Relaxed structures: KLiHfN2

One point defect at a time was put into KLiHfN2: Li vacancy; Hf vacancy. The perfect cell has 30 atoms. Its lattice was held, and the atoms relaxed.

KLiHfN2 (Pmm2), relaxed in PBE (VASP):
{"group": "Pmm2", "cell": {"a": 3.761, "b": 3.761, "c": 6.194}, "sites": [["Hf", "1d", 0.5, 0.5, 0.5], ["K", "1a", 0, 0, 0], ["Li", "1a", 0, 0, 0.4999], ["N", "1b", 0, 0.5, 0.3548], ["N", "1c", 0.5, 0, 0.6452]]}

A neutral Li vacancy in KLiHfN2 (Pmm2), 30-atom cell, spin-polarized, relaxed in PBE (VASP):
29
Lattice="-3.7612 3.7612 -6.1944 3.7612 -3.7612 -6.1944 -3.7612 -7.5224 0" pbc="T T T"
K 0 0 -12.293
N -1.881 -3.761 -10.161
Hf -5.586 -5.68 -9.292
Hf -1.936 -5.696 -9.302
Li -0.029 -3.8 -9.262
Li -3.732 -3.723 -9.262
Hf -1.825 -1.827 -9.302
Hf 1.825 -1.842 -9.292
N -0.026 -5.676 -8.413
N -3.735 -1.846 -8.413
N -3.756 -5.548 -8.33
N -0.005 -1.974 -8.33
K 0 0 -6.3
K -0.005 -7.524 -6.188
K -0.031 -3.791 -6.198
K -3.73 -3.731 -6.198
K -3.756 0.001 -6.188
N -5.564 -3.769 -4.062
N 1.802 -3.753 -4.062
N -1.858 -7.53 -3.975
N -1.881 -3.761 -3.983
N -1.903 0.007 -3.975
Hf -1.879 -5.642 -3.085
Li -3.757 -3.768 -3.126
Li -0.004 -3.754 -3.126
Hf -1.883 -1.881 -3.085
Li 0 0 -3.102
N -3.78 -5.632 -2.216
N 0.019 -1.89 -2.216

A neutral Hf vacancy in KLiHfN2 (Pmm2), 30-atom cell, spin-polarized, relaxed in PBE (VASP):
{"group": "C2", "cell": {"a": 10.638, "b": 12.389, "c": 8.41, "beta": 108.43}, "sites": [["Hf", "2a", 0, 0.4974, 0], ["Hf", "4c", 0.1617, 0.5032, 0.6719], ["Hf", "4c", 0.1648, 0.9948, 0.6358], ["K", "4c", 0.0813, 0.2502, 0.3455], ["K", "4c", 0.0891, 0.7505, 0.322], ["K", "4c", 0.2433, 0.2475, 0.0002], ["Li", "4c", 0.0564, 0.9991, 0.2269], ["Li", "4c", 0.0846, 0.5057, 0.3351], ["Li", "4c", 0.2244, 0.9964, 0.9812], ["N", "2b", 0, 0.432, 0.5], ["N", "2b", 0, 0.9075, 0.5], ["N", "4c", 0.0821, 0.576, 0.8418], ["N", "4c", 0.0984, 0.0867, 0.7871], ["N", "4c", 0.1677, 0.43, 0.1772], ["N", "4c", 0.1945, 0.9132, 0.1782], ["N", "4c", 0.2491, 0.5782, 0.5158]]}
